Relaxed crystal structures

U3Sb4 (I-43d), relaxed in r2SCAN+rVV10:
{"group": "I-43d", "cell": {"a": 9.207}, "sites": [["U", "12a", 0.375, 0, 0.25], ["Sb", "16c", 0.079, 0.079, 0.079]]}

U3As4 (I-43d), relaxed in r2SCAN+rVV10:
{"group": "I-43d", "cell": {"a": 8.565}, "sites": [["U", "12a", 0.375, 0, 0.25], ["As", "16c", 0.0795, 0.0795, 0.0795]]}

Pu3Sb4 (I-43d), relaxed in r2SCAN+rVV10:
{"group": "I-43d", "cell": {"a": 9.211}, "sites": [["Pu", "12a", 0.375, 0, 0.25], ["Sb", "16c", 0.0803, 0.0803, 0.0803]]}

Pa3Sb4 (I-43d), relaxed in r2SCAN+rVV10:
{"group": "I-43d", "cell": {"a": 9.157}, "sites": [["Pa", "12a", 0.375, 0, 0.25], ["Sb", "16c", 0.0793, 0.0793, 0.0793]]}
